Relaxed structures: amorphous SiO2/HfO2 with an oxide layer of 75% Cs and 25% Ba

Each slab has the added oxide between SiO2 below and HfO2 above. Learned potentials melted, quenched and relaxed it. DFT then relaxed only its middle, for up to 12 steps.

A slab (Ba2Cs6Hf24O101Si24), relaxed in r2SCAN:
157
Lattice="10.5 0 0 0 10.5 0 0 0 30" pbc="T T F"
O 8.543 4.627 5.13
O 1.223 1.496 5.161
O 0.797 4.043 5.154
O 10.306 6.548 5.152
O 3.434 2.932 5.445
O 5.775 4.204 5.391
O 0.224 9.252 5.489
Si 10.056 5 5.634
Si 1.808 2.898 5.77
Si 1.114 0.074 5.942
Si 7.151 4.893 5.954
O 6.842 6.506 5.986
O 2.092 7.518 5.982
Si 0.482 7.724 6.034
O 2.669 10.062 5.995
Si 4.738 3.371 6.348
O 4.549 8.046 6.292
Si 3.081 8.616 6.63
Si 5.918 7.465 6.923
O 5.706 2.26 7.118
O 0.391 0.531 7.31
O 10.038 4.964 7.265
O 1.788 3.089 7.407
O 7.397 4.171 7.4
O 6.677 8.809 7.404
O 8.363 1.619 7.495
O 4.088 4.281 7.544
O 0.072 7.45 7.609
Si 7.131 2.637 7.885
Si 9.507 0.617 8.118
O 5.611 6.534 8.215
O 2.691 8.867 8.195
O 8.942 9.605 8.222
Si 2.647 4.184 8.28
O 1.87 5.605 8.269
Si 0.286 5.98 8.29
Si 7.537 9.067 8.75
O 7.679 7.524 9.402
O 7.054 2.434 9.491
O 4.532 10.165 9.544
O 9.828 1.084 9.611
Si 6.462 6.445 9.601
Si 3.015 9.578 9.616
O 2.878 3.56 9.712
O 6.402 4.823 9.751
O 10.321 5.89 9.815
O 6.995 9.903 10.023
O 2.117 0.37 10.097
O 10.167 3.435 10.685
O 2.891 8.495 10.825
Si 5.583 10.273 10.776
Si 9.828 1.902 10.985
Si 6.966 2.326 11.107
Si 0.007 4.961 11.188
O 5.941 6.559 11.2
Si 2.836 3.874 11.282
Si 5.768 4.898 11.28
O 5.795 1.248 11.402
Si 2.015 0.963 11.638
O 1.608 4.859 11.609
Cs 9.936 8.371 11.602
O 8.377 1.772 11.694
O 4.232 4.591 11.679
O 0.42 1.167 11.939
O 2.713 2.398 11.939
O 6.625 3.685 11.947
O 5.053 9.346 11.987
O 9.632 5.597 12.301
Si 3.475 8.911 12.351
O 2.652 10.362 12.62
O 3.196 7.96 13.539
Ba 9.346 4.664 14.821
Cs 7.506 8.365 15.012
Cs 3.657 5.229 15.131
O 6.913 5.684 15.197
Ba 1.175 8.861 15.397
O 9.878 7.041 15.892
O 1.025 4.898 16.184
O 0.432 0.443 16.419
Cs 6.467 1.29 16.806
Hf 6.879 5.355 17.114
O 8.389 4.174 17.185
O 8.707 9.755 17.193
O 5.351 4.037 17.252
Hf 0.309 6.208 17.401
O 1.726 7.674 17.511
Si 9.808 0.392 17.564
Cs 1.8 2.701 17.797
O 7.338 7.254 17.855
Cs 4.666 8.241 17.867
O 9.275 1.835 18.068
O 10.193 4.846 19.012
O 3.444 4.935 19.035
Hf 8.29 8.573 19.012
O 2.894 9.939 19.022
O 10.378 10.188 19.01
O 10.141 7.494 19.101
O 6.807 9.915 19.123
Hf 5.023 3.663 19.247
O 6.846 4.885 19.248
Hf 8.511 3.467 19.311
O 6.698 2.334 19.449
Hf 1.367 8.724 19.353
O 4.064 1.986 19.517
O 4.942 7.045 20.506
O 1.744 7.147 20.479
Hf 3.183 0.617 20.624
O 1.48 1.781 20.591
O 8.167 7.299 20.62
Hf 6.892 0.64 20.658
O 8.798 2.035 20.735
Hf 3.255 5.843 20.747
Hf 10.315 5.934 20.703
Hf 10.331 0.8 20.833
Hf 6.645 6.109 20.84
O 8.622 4.696 21.144
O 8.549 9.946 21.13
O 5.015 4.505 21.197
O 1.402 9.753 21.199
O 5.052 10.352 21.206
O 1.441 4.789 21.257
O 3.264 0.572 22.849
O 6.769 0.572 22.849
O 10.257 0.575 22.854
O 3.273 5.827 22.854
O 6.768 5.825 22.858
O 10.267 5.827 22.863
O 3.268 3.299 23.04
O 6.767 3.297 23.049
O 3.264 8.547 23.048
O 10.265 3.301 23.052
O 6.767 8.544 23.05
O 10.263 8.547 23.055
Hf 1.518 4.417 23.338
Hf 5.018 4.416 23.337
Hf 8.515 4.417 23.344
Hf 1.513 9.664 23.337
Hf 5.016 9.661 23.331
Hf 8.513 9.664 23.338
Hf 3.266 1.829 24.43
Hf 6.764 1.824 24.435
Hf 10.264 1.829 24.438
Hf 3.266 7.078 24.441
Hf 6.765 7.077 24.445
Hf 10.265 7.08 24.448
O 1.513 0.537 24.805
O 5.016 0.533 24.8
O 8.511 0.534 24.811
O 1.524 5.785 24.813
O 5.016 5.783 24.814
O 8.514 5.784 24.82
O 1.519 2.977 24.86
O 5.012 2.975 24.861
O 8.513 2.976 24.868
O 1.515 8.229 24.868
O 5.015 8.226 24.864
O 8.513 8.228 24.872

A slab (Ba2Cs6Hf24O101Si24), relaxed in r2SCAN:
157
Lattice="10.5 0 0 0 10.5 0 0 0 30" pbc="T T F"
O 4.267 8.167 5.133
O 5.078 5.465 5.187
O 4.216 2.88 5.262
O 3.462 0.288 5.376
O 9.48 2.924 5.573
O 6.843 3.628 5.626
O 1.594 2.156 5.655
Si 5.203 6.975 5.812
O 1.657 8.867 5.772
Si 3.172 1.799 5.933
Si 5.261 3.991 5.887
O 6.788 7.422 5.915
Si 3.259 9.254 5.883
O 10.28 0.239 6.009
O 8.656 5.58 6.096
O 9.494 8.159 6.144
Si 0.085 1.847 6.205
Si 8.335 3.964 6.2
Si 0.212 9.227 6.496
Si 8.275 7.118 6.577
O 4.516 6.729 7.252
O 3.427 1.845 7.543
O 4.916 3.97 7.499
O 3.715 9.208 7.454
O 0.013 2.103 7.806
O 8.313 3.641 7.781
O 0.502 9.185 8.114
O 8.092 7.309 8.197
Si 3.869 7.798 8.252
Si 4.4 2.756 8.472
Si 9.313 2.744 8.674
O 2.362 7.375 8.68
O 5.733 1.923 8.867
Si 1 8.049 9.197
O 8.345 1.595 9.329
O 10.39 6.877 9.312
O 4.831 7.786 9.523
Si 8.824 7.183 9.623
O 3.569 3.299 9.735
O 9.925 3.718 9.788
Si 6.887 1.794 10.037
Cs 3.366 0.229 10.289
O 8.076 6.012 10.442
O 8.797 8.529 10.547
O 1.279 8.738 10.623
O 6.425 0.543 10.927
O 7.008 3.026 11.074
Si 4.859 7.565 11.149
O 1.384 2.837 11.259
Si 2.964 3.441 11.263
Si 10.457 3.635 11.297
O 5.997 8.642 11.517
O 2.789 5.022 11.646
O 5.724 6.239 11.67
O 3.399 7.854 11.669
Si 7.358 6.119 11.892
O 0.212 5.079 11.966
O 9.391 2.849 12.245
Si 1.677 8.427 12.211
Si 8.929 8.652 12.188
Si 6.381 10.034 12.184
O 3.705 2.564 12.33
Si 7.771 3.166 12.539
O 8.157 7.282 12.743
O 10.43 8.899 12.688
O 7.917 9.85 12.743
O 7.616 4.799 12.781
Si 1.626 5.45 12.755
O 1.508 7.028 13.023
O 2.423 9.688 12.976
O 5.171 10.322 13.212
O 7.279 2.409 13.812
Si 3.83 9.609 13.93
Ba 1.742 2.064 14.077
O 1.809 4.655 14.114
Cs 4.897 4.542 14.211
O 4.137 8.19 14.545
O 3.383 0.256 14.988
Cs 9.049 0.658 15.393
Cs 9.377 5.064 15.375
Cs 6.828 8.116 16.066
O 0.237 2.737 16.292
O 2.916 2.328 16.639
Ba 3.072 7.054 16.629
Hf 2.972 0.332 16.943
Cs 6.013 2.285 17.077
O 5.443 5.906 17.104
O 1.185 9.986 17.15
O 4.566 9.595 17.212
O 1.046 5.368 17.489
Hf 1.484 3.39 17.56
O 8.98 0.303 18.52
O 3.46 4.512 18.648
O 9.297 7.727 18.729
Hf 0 9.509 18.731
O 3.543 0.672 18.85
O 9.204 4.6 18.751
Hf 5.228 5.548 18.974
O 1.351 7.864 19.029
Hf -0.001 6.093 19.088
O 4.15 7.557 19.051
O 6.362 3.867 19.249
O 6.703 8.585 19.197
Hf 4.999 9.577 19.171
O 1.526 2.693 19.52
O 6.212 0.625 19.732
O 0.889 10.392 20.186
Hf 8.065 0.691 20.267
Hf 7.963 4.337 20.281
O 6.736 6.102 20.3
Hf 2.695 4.167 20.45
Hf 2.727 7.502 20.432
Hf 7.965 7.683 20.37
Hf 2.496 0.944 20.466
O 1.412 5.762 20.476
O 8.757 2.491 20.837
O 3.654 9.47 20.845
O 3.933 5.847 20.929
O 9.235 6.048 20.894
O 8.938 9.452 20.918
O 3.723 2.513 21.008
O 2.612 0.727 22.565
O 7.862 0.724 22.566
O 2.612 4.225 22.567
O 7.86 4.227 22.567
O 2.612 7.726 22.564
O 7.862 7.722 22.564
O 5.14 0.727 22.766
O 10.392 0.723 22.765
O 5.14 4.229 22.765
O 10.39 4.221 22.766
O 5.141 7.727 22.763
O 10.391 7.724 22.763
Hf 4.03 2.477 23.05
Hf 9.28 5.973 23.05
Hf 4.029 9.476 23.05
Hf 9.28 9.475 23.05
Hf 9.279 2.472 23.051
Hf 4.029 5.978 23.05
Hf 1.368 0.722 24.153
Hf 6.615 0.725 24.152
Hf 1.366 4.221 24.153
Hf 6.615 4.226 24.154
Hf 1.365 7.722 24.151
Hf 6.617 7.725 24.152
O 2.663 2.474 24.523
O 7.91 2.474 24.522
O 2.664 5.976 24.524
O 7.914 5.978 24.524
O 2.663 9.474 24.523
O 7.912 9.477 24.522
O 0.222 2.472 24.578
O 5.47 2.478 24.578
O 0.223 5.973 24.575
O 5.472 5.979 24.577
O 0.222 9.473 24.577
O 5.471 9.475 24.577

A slab (Ba2Cs6Hf24O101Si24), relaxed in r2SCAN:
157
Lattice="10.5 0 0 0 10.5 0 0 0 30" pbc="T T F"
O 6.141 0.869 5.06
O 5.346 5.989 5.238
O 4.824 8.987 5.181
O 8.602 1.873 5.347
O 6.362 3.542 5.287
O 3.577 0.885 5.68
Si 7.016 2.098 5.687
Si 4.957 0.007 5.788
O 0.947 1.643 5.821
O 10.083 3.88 5.81
Si 5.143 7.518 5.848
O 1.465 5.712 5.914
O 9.335 6.486 5.871
Si 9.977 2.309 6.156
Si 5.979 4.816 6.216
O 6.708 7.78 6.328
Si 10.425 5.354 6.366
Si 2.174 0.802 6.501
O 1.809 9.721 6.473
Si 7.979 6.825 6.746
O 3.753 7.246 6.711
O 7.331 5.355 6.936
Si 2.366 6.455 7.065
O 6.782 2.084 7.3
O 5.356 10.391 7.386
O 5.014 4.557 7.497
O 1.222 7.476 7.61
O 9.706 1.882 7.702
Si 1.21 9.049 7.82
O 10.347 5.186 7.982
O 2.41 1.189 8.097
O 8.545 7.534 8.066
O 10.334 9.829 8.095
Si 6.513 0.741 8.157
O 2.702 5.34 8.192
O 7.905 10.429 8.175
Si 9.359 0.531 8.537
Si 4.13 4.897 8.813
O 1.982 9.499 9.23
Si 2.2 0.583 9.546
O 3.992 3.469 9.577
Si 10.19 5.011 9.593
O 6.042 0.905 9.679
Si 8.375 7.511 9.675
O 9.479 3.533 9.8
O 4.692 5.891 9.915
O 6.828 7.188 9.899
O 0.958 1.515 9.992
O 9.179 0.984 10.151
O 9.315 6.271 10.166
O 4.365 8.488 10.287
O 3.363 1.057 10.532
O 1.016 4.854 10.522
Si 5.359 7.225 10.516
O 8.675 8.911 10.457
Si 10.216 2.317 10.585
Si 3.818 2.591 10.923
Si 5.926 0.822 11.313
Si 8.793 10.246 11.422
O 5.245 2.278 11.675
O 7.431 0.522 11.846
O 2.744 3.327 11.866
O 0.123 2.88 12.023
Si 1.287 4.121 12.018
Si 4.31 8.774 11.968
O 5.4 7.432 12.138
O 5.123 10.176 12.088
O 9.89 10.26 12.489
O 3.081 8.642 12.888
O 1.239 5.014 13.274
Cs 0.501 7.827 13.683
Cs 4.099 5.388 13.986
Cs 9.815 2.082 15.044
Cs 7.285 8.881 15.154
Cs 3.334 9.957 15.949
O 6.053 0.662 16.249
O 3.576 5.986 16.546
O 0.1 8.622 16.58
O 0.081 3.909 17.295
O 5.873 7.269 17.424
O 8.175 2.419 17.498
O 0.288 0.972 17.638
Ba 0.943 6.303 17.572
Cs 3.04 2.944 17.671
Si 4.375 6.682 17.758
O 8.03 9.475 17.811
Hf 6.845 0.896 17.956
Ba 6.9 4.492 18.096
Hf 10.078 9.671 18.112
O 3.354 7.916 18.246
Hf 9.919 2.66 18.607
O 5.63 2.202 19.041
O 4.585 5.561 18.951
O 5.685 9.967 18.985
O 2.694 0.26 19.06
Hf 6.989 8.231 19.129
O 8.058 6.473 19.306
O 8.88 0.874 19.435
O 0.501 8.515 19.524
Hf 3.94 9.244 19.607
O 9.075 3.949 19.975
O 1.488 5.667 19.995
O 1.246 2.695 20.164
O 5.257 7.751 20.186
O 8.062 8.99 20.606
Hf 1.826 0.68 20.798
O 6.368 4.228 20.779
Hf 5.306 2.527 20.98
O 3.762 3.997 21.04
Hf 8.455 5.515 21.007
Hf 4.999 5.859 20.963
Hf 1.372 7.488 21.038
O 2.563 9.201 21.126
Hf 8.493 0.232 21.219
Hf 1.866 4.221 21.272
O 6.801 1.274 21.615
O 3.48 1.384 21.583
O 10.423 0.698 21.657
O 6.812 6.438 21.724
O 10.21 6.439 21.669
O 3.15 6.482 21.674
O 1.558 2.705 23.29
O 5.051 2.707 23.288
O 8.559 2.704 23.287
O 1.556 7.954 23.285
O 5.051 7.957 23.285
O 8.559 7.955 23.282
O 1.561 0.178 23.479
O 5.059 0.182 23.479
O 8.561 0.18 23.48
O 1.562 5.427 23.48
O 5.059 5.431 23.479
O 8.561 5.428 23.474
Hf 3.309 1.299 23.772
Hf 6.811 1.297 23.771
Hf 10.311 1.296 23.772
Hf 3.309 6.548 23.771
Hf 6.811 6.546 23.766
Hf 10.312 6.545 23.767
Hf 1.561 3.961 24.873
Hf 5.059 3.964 24.871
Hf 8.562 3.963 24.867
Hf 1.56 9.21 24.869
Hf 5.059 9.213 24.869
Hf 8.56 9.209 24.867
O 3.309 2.671 25.244
O 6.809 2.672 25.239
O 10.31 2.669 25.242
O 3.307 7.921 25.24
O 6.81 7.92 25.234
O 10.309 7.918 25.237
O 3.312 5.114 25.301
O 6.813 5.112 25.294
O 10.309 5.112 25.296
O 3.311 10.363 25.298
O 6.81 10.361 25.297
O 10.311 10.359 25.299

A slab (Ba2Cs6Hf24O101Si24), relaxed in r2SCAN:
157
Lattice="10.5 0 0 0 10.5 0 0 0 30" pbc="T T F"
O 1.266 4.502 5.076
O 0.423 7.21 5.185
O 9.204 5.132 5.253
O 2.024 1.841 5.402
O 6.231 4.824 5.441
O 7.524 7.031 5.51
O 1.295 9.807 5.47
Si 0.225 5.643 5.641
O 9.134 9.117 5.625
O 6.347 9.361 5.591
O 3.734 3.728 5.785
Si 7.704 5.474 5.848
Si 2.143 3.384 5.905
Si 0.193 8.676 5.91
O 3.873 10.435 5.994
Si 2.305 0.413 6.135
Si 7.675 8.526 6.072
Si 4.957 4.532 6.47
Si 5.14 9.681 6.667
O 4.251 5.845 7.108
O 0.579 5.734 7.235
O 1.551 3.405 7.447
O 7.866 5.01 7.396
O 4.654 8.32 7.406
O 0.396 8.59 7.501
O 2.048 0.667 7.719
O 5.615 3.677 7.687
O 7.579 8.41 7.697
O 5.914 10.472 7.868
O 7.849 2.363 8.136
Si 7.139 3.821 8.216
Si 4.088 7.032 8.196
Si 1.022 4.642 8.359
O 2.556 7.418 8.546
Si 7.001 9.549 8.691
Si 1.189 8.236 8.85
O 8.373 10.389 8.811
Si 1.371 0.677 9.142
Si 8.774 1.4 9.122
O 10.417 1.394 9.084
O 10.468 4.035 9.504
O 2.094 5.226 9.461
O 4.819 7.162 9.635
O 1.237 9.641 9.668
O 6.756 4.06 9.822
O 0.45 7.246 9.89
O 2.525 1.385 9.989
O 6.551 8.98 10.131
O 5.267 1.798 10.214
O 4.143 9.88 10.306
O 8.322 1.589 10.625
Si 1.527 6.248 10.649
Si 5.033 8.522 10.566
Si 3.932 0.953 10.688
Si 5.819 3.2 10.902
Si 0.327 3.917 11.158
O 4.439 3.866 11.49
O 2.666 6.968 11.461
O 1.714 3.204 11.601
O 0.523 5.46 11.654
O 9.538 3.372 11.943
Si 8.348 2.226 12.117
O 4.803 8.173 12.105
O 3.657 1.486 12.209
O 6.859 2.971 12.16
Cs 10.027 9.24 12.177
Si 3.222 3.1 12.364
Si 3.292 7.809 12.763
Cs 7.984 5.896 13.026
O 8.67 1.205 13.246
O 2.263 8.888 13.189
O 3.046 3.518 13.864
O 3.605 6.705 13.914
Cs 0.852 1.506 14.484
O 5.939 5.659 14.825
O 5.501 8.328 14.973
Cs 6.438 0.412 15.114
Si 4.898 6.865 15.078
O 9.824 4.709 15.283
Ba 1.967 5.152 15.519
Cs 2.995 9.476 15.997
Ba 5.439 3.837 16.448
O 4.027 6.55 16.513
O 4.104 1.701 16.707
Hf 9.403 3.86 16.923
O 0.423 2.659 17.137
O 7.76 2.737 17.077
Cs 7.597 7.413 17.053
O 9.645 5.379 18.273
O 5.289 8.335 18.276
O 9.844 8.464 18.293
O 2.126 5.535 18.421
O 5.671 5.531 18.436
O 2.272 0.258 18.528
O 5.954 0.316 18.477
O 2.284 8.08 18.477
O 9.336 0.749 18.649
Hf 4.101 1.387 18.599
Hf 4.068 6.864 18.616
Hf 0.771 1.624 18.909
Hf 7.445 1.608 18.894
Hf 0.599 7.114 18.928
O 5.511 2.805 19.095
O 2.659 2.717 19.229
O 7.835 3.314 19.878
O 0.3 3.27 19.981
O 7.617 8.549 19.979
Hf 5.794 9.334 19.988
Hf 9.321 9.57 20.002
Hf 2.158 4.412 20.068
Hf 5.984 4.514 20.072
Hf 2.404 9.42 20.142
Hf 9.268 4.639 20.181
O 4.027 5.348 20.444
O 4.026 8.156 20.387
O 4.088 0.281 20.488
O 0.591 8.375 20.478
O 0.622 0.431 20.576
O 7.581 0.523 20.595
O 7.579 5.712 20.604
O 0.549 5.756 20.574
O 2.322 4.489 22.225
O 5.825 4.481 22.228
O 9.322 4.484 22.225
O 2.317 9.735 22.225
O 5.823 9.731 22.23
O 9.313 9.734 22.228
O 2.322 1.759 22.426
O 5.822 1.756 22.433
O 9.32 1.759 22.429
O 2.32 7.011 22.41
O 5.819 7.005 22.418
O 9.317 7.009 22.415
Hf 0.569 0.645 22.714
Hf 4.07 0.645 22.721
Hf 7.571 0.642 22.721
Hf 0.568 5.894 22.703
Hf 4.068 5.892 22.708
Hf 7.569 5.89 22.708
Hf 2.322 3.231 23.811
Hf 5.824 3.227 23.815
Hf 9.324 3.23 23.813
Hf 2.318 8.475 23.804
Hf 5.82 8.473 23.808
Hf 9.318 8.473 23.807
O 0.573 2.079 24.242
O 4.071 2.079 24.247
O 7.573 2.077 24.249
O 0.571 4.52 24.176
O 4.069 4.518 24.18
O 7.574 4.517 24.183
O 0.57 7.324 24.23
O 4.066 7.323 24.234
O 7.569 7.321 24.235
O 0.565 9.764 24.179
O 4.065 9.763 24.183
O 7.567 9.761 24.188

A slab (Ba2Cs6Hf24O101Si24), relaxed in r2SCAN:
157
Lattice="10.5 0 0 0 10.5 0 0 0 30" pbc="T T F"
O 4.432 2.27 5.016
O 1.666 3.479 5.132
O 6.175 0.134 5.301
O 7.003 2.709 5.433
O 9.395 3.806 5.36
Si 5.783 1.675 5.743
Si 3.135 2.977 5.748
O 8.606 9.774 5.684
O 7.207 5.324 5.976
O 6.801 7.912 5.957
O 0.163 8.031 6.007
Si 0.353 3.848 6.084
Si 7.929 3.869 6.086
Si 7.053 9.508 6.127
O 0.58 0.2 6.241
O 3.737 4.37 6.314
Si 10.016 9.482 6.424
O 2.503 6.864 6.46
O 0.433 5.36 6.7
O 2.725 1.775 6.754
Si 6.63 6.561 6.862
Si 0.928 6.899 6.913
Si 3.577 5.791 7.059
Si 1.262 1.297 7.244
O 0.365 2.667 7.23
O 5.041 6.431 7.151
O 5.627 1.62 7.377
O 8.175 3.65 7.673
O 6.676 9.743 7.7
O 9.646 9.429 7.992
O 7.392 6.573 8.307
Si 6.426 0.661 8.435
O 2.892 5.455 8.491
O 0.65 7.372 8.469
O 1.536 0.612 8.672
O 7.923 1.244 8.697
Si 8.215 2.797 9.02
Si 10.204 8.494 9.186
O 5.637 0.576 9.83
Si 7.997 6.577 9.809
O 9.606 2.917 9.876
O 6.993 3.321 9.973
Si 3.122 5.057 10.013
O 8.935 7.903 9.993
O 9.042 5.369 10.088
Si 1.715 10.47 10.129
O 4.706 5.124 10.249
O 2.501 3.568 10.267
O 0.497 9.395 10.29
O 3.106 9.681 10.329
O 4.835 7.633 10.891
Si 9.533 4.119 10.991
O 2.407 6.118 11.008
O 6.95 6.518 11.017
O 1.569 1.204 11.194
Si 5.278 0.933 11.372
Si 5.412 6.001 11.448
O 4.033 1.922 11.533
Si 2.539 2.503 11.486
Si 3.981 8.851 11.454
Si 6.909 3.345 11.608
O 0.302 4.527 11.844
O 6.494 1.8 12.06
O 8.456 3.567 12.096
O 4.957 10.023 12.112
O 6.071 4.534 12.22
Cs 9.39 0.403 12.517
Si 2.878 6.594 12.502
O 2.897 8.234 12.54
O 4.402 6.112 12.794
O 2.166 3.191 12.906
Si 1.072 4.384 13.311
Cs 9.022 6.936 13.328
O 1.857 5.843 13.513
O 0.143 4.117 14.532
O 10.48 9.523 14.586
Cs 6.225 3.285 15.493
O 8.974 7.254 16.149
Cs 10.232 1.536 16.189
Hf 10.474 8.477 16.206
Cs 3.384 0.574 16.844
Cs 3.302 5.403 16.767
O 1.53 7.613 17.032
Ba 9.89 4.981 17.096
O 8.17 3.073 17.416
O 4.574 3.042 17.653
O 1.194 3.414 17.83
O 10.291 9.387 17.946
Ba 7.911 8.072 18.619
Hf 1.174 8.211 19.047
O 5.804 6.702 19.216
O 10.176 6.779 19.199
O 5.869 9.433 19.153
O 2.919 9.472 19.156
O 6.35 1.443 19.287
O 9.828 1.449 19.301
Hf 8.056 2.637 19.295
O 2.803 6.877 19.343
O 2.779 1.795 19.514
Hf 4.765 2.776 19.526
Hf 0.906 2.8 19.616
O 9.485 4.047 19.782
Hf 4.452 8.222 19.777
O 6.618 3.928 19.927
O 4.232 4.455 20.535
O 0.863 9.587 20.609
O 8.108 9.595 20.721
Hf 6.29 0.127 20.835
O 1.239 4.404 20.779
Hf 6.121 5.605 20.815
Hf 2.746 0.271 20.864
Hf 9.93 5.69 20.855
Hf 9.714 0.238 20.952
Hf 2.731 5.696 20.966
O 8.015 6.406 21.196
O 4.585 1.544 21.324
O 4.459 9.542 21.282
O 1.015 1.532 21.41
O 8.045 1.609 21.354
O 1.043 6.902 21.421
O 4.5 6.878 21.431
O 2.775 0.394 23.023
O 6.277 0.398 23.023
O 9.783 0.394 23.024
O 2.774 5.644 23.024
O 6.273 5.647 23.022
O 9.783 5.645 23.024
O 2.775 2.922 23.22
O 6.272 2.925 23.216
O 9.773 2.922 23.221
O 2.771 8.172 23.223
O 6.271 8.174 23.22
O 9.769 8.171 23.222
Hf 1.024 1.809 23.507
Hf 4.523 1.811 23.507
Hf 8.021 1.812 23.508
Hf 1.021 7.059 23.51
Hf 4.521 7.061 23.509
Hf 8.02 7.061 23.51
Hf 2.775 4.396 24.608
Hf 6.272 4.396 24.607
Hf 9.776 4.396 24.608
Hf 2.772 9.646 24.609
Hf 6.272 9.647 24.608
Hf 9.773 9.645 24.609
O 1.024 0.439 24.981
O 4.522 0.441 24.98
O 8.024 0.441 24.978
O 1.024 3.25 25.031
O 4.524 3.25 25.033
O 8.02 3.251 25.033
O 1.025 5.69 24.983
O 4.522 5.692 24.981
O 8.024 5.69 24.979
O 1.02 8.499 25.034
O 4.523 8.501 25.034
O 8.018 8.5 25.036

A slab (Ba2Cs6Hf24O101Si24), relaxed in r2SCAN:
157
Lattice="10.5 0 0 0 10.5 0 0 0 30" pbc="T T F"
O 7.487 4.775 5.049
O 4.785 4.361 5.158
O 6.222 2.207 5.321
O 2.153 3.563 5.518
O 9.976 4.324 5.482
O 9.567 6.902 5.514
Si 6.265 3.812 5.607
O 1.538 8.068 5.734
O 0.274 1.742 5.808
Si 8.825 5.439 5.812
O 9.984 9.557 5.903
O 6.051 10.086 5.881
O 8.296 1.01 5.974
Si 3.409 4.463 6.041
Si 0.625 3.317 6.052
O 2.889 5.972 6.063
O 4.306 8.141 6.138
Si 6.728 1.001 6.305
Si 10.488 8.053 6.252
Si 9.77 0.587 6.395
Si 2.859 7.511 6.502
Si 5.507 8.925 6.884
O 6.395 3.799 7.228
O 8.242 5.737 7.298
O 6.797 7.999 7.322
O 0.604 3.731 7.606
O 3.838 4.085 7.575
O 6.477 1.127 7.933
O 0.049 7.833 7.904
O 9.853 0.628 8.002
Si 7.15 6.618 8.115
O 2.609 7.785 8.086
Si 5.287 4.387 8.237
O 4.895 9.647 8.202
O 5.663 5.964 8.303
Si 1.277 8.111 8.938
O 1.546 1.831 9.048
Si 5.559 0.361 9.053
Si 1.151 3.433 9.093
Si 0.445 0.613 9.214
O 1.162 9.671 9.388
O 2.17 4.631 9.469
O 7.699 6.811 9.627
O 4.336 1.275 9.671
O 5.149 3.717 9.681
O 1.384 7.098 10.204
O 0.052 3.55 10.265
O 6.46 -0.001 10.351
O 10.033 0.971 10.498
Si 4.493 2.566 10.617
Si 2.315 5.814 10.58
O 3.923 6.209 10.618
O 8.154 2.991 10.713
Si 9.669 2.454 11.039
Si 7.534 6.497 11.221
O 6.516 4.938 11.37
O 5.836 2.277 11.601
O 3.351 3.066 11.6
Si 5.074 5.954 11.723
Si 7.052 3.419 11.793
O 6.113 7.196 11.758
Si 6.286 0.458 11.937
O 1.982 5.234 12.045
O 8.782 6.302 12.107
O 7.784 0.757 12.525
O 9.857 2.39 12.637
Si 3.016 4.203 12.839
O 5.167 10.402 12.809
O 4.454 5.094 12.918
O 7.542 3.22 13.309
Si 8.55 1.861 13.511
Cs 9.427 8.642 13.846
O 2.514 3.681 14.197
Cs 10.289 4.998 14.562
Cs 2.337 0.726 14.845
O 8.881 1.398 14.933
O 2.971 8.581 15.805
O 0.237 9.61 16.003
Cs 5.54 10.22 16.148
Cs 6.295 3.557 16.444
O 8.05 9.362 16.509
O 0.917 6.455 16.591
Hf 9.29 0.297 16.842
Hf 1.453 8.298 16.874
Ba 2.001 3.743 17.104
O 0.528 1.605 17.316
O 4.096 2.091 17.403
O 7.992 1.693 17.538
Cs 4.489 6.933 17.689
Ba 8.093 7.03 18.039
O 6.343 5.212 18.667
O 2.232 8.045 18.772
O 10.125 8.046 18.845
O 9.542 0.02 18.927
O 2.625 0.081 19.015
O 2.501 5.309 19.003
O 9.869 5.267 18.965
O 6.059 0.506 19.226
Hf 0.852 1.201 19.248
Hf 4.161 1.477 19.257
Hf 7.993 1.444 19.497
Hf 0.908 6.565 19.465
O 2.248 2.602 19.625
O 9.907 2.4 19.997
O 4.657 3.167 20.206
O 4.54 8.346 20.224
O 7.709 8.376 20.17
O 7.56 3.174 20.295
Hf 6.153 4.637 20.484
Hf 2.693 9.165 20.529
Hf 2.885 4.264 20.635
Hf 9.423 4.253 20.606
Hf 9.65 9.118 20.551
Hf 6.086 9.483 20.652
O 0.81 0.017 20.971
O 0.927 7.927 21.004
O 4.249 0.228 21.109
O 7.974 0.19 21.124
O 0.892 5.145 21.08
O 4.382 5.529 21.124
O 7.918 5.543 21.125
O 2.631 4.213 22.742
O 6.134 4.21 22.741
O 9.629 4.212 22.74
O 2.636 9.463 22.747
O 6.129 9.461 22.74
O 9.631 9.461 22.743
O 2.631 1.491 22.939
O 6.129 1.489 22.939
O 9.631 1.488 22.937
O 2.632 6.741 22.937
O 6.132 6.738 22.935
O 9.632 6.74 22.937
Hf 0.881 0.378 23.228
Hf 4.38 0.376 23.228
Hf 7.879 0.376 23.225
Hf 0.881 5.628 23.224
Hf 4.381 5.626 23.223
Hf 7.881 5.626 23.224
Hf 2.631 2.964 24.327
Hf 6.131 2.964 24.328
Hf 9.63 2.964 24.325
Hf 2.633 8.212 24.329
Hf 6.132 8.213 24.325
Hf 9.632 8.213 24.328
O 7.881 1.818 24.75
O 0.878 4.26 24.698
O 4.382 4.259 24.699
O 7.881 4.26 24.701
O 4.383 7.065 24.75
O 7.882 7.067 24.749
O 0.88 9.509 24.703
O 4.384 9.508 24.705
O 7.878 9.509 24.7
O 0.88 1.819 24.752
O 4.379 1.817 24.754
O 0.882 7.067 24.751
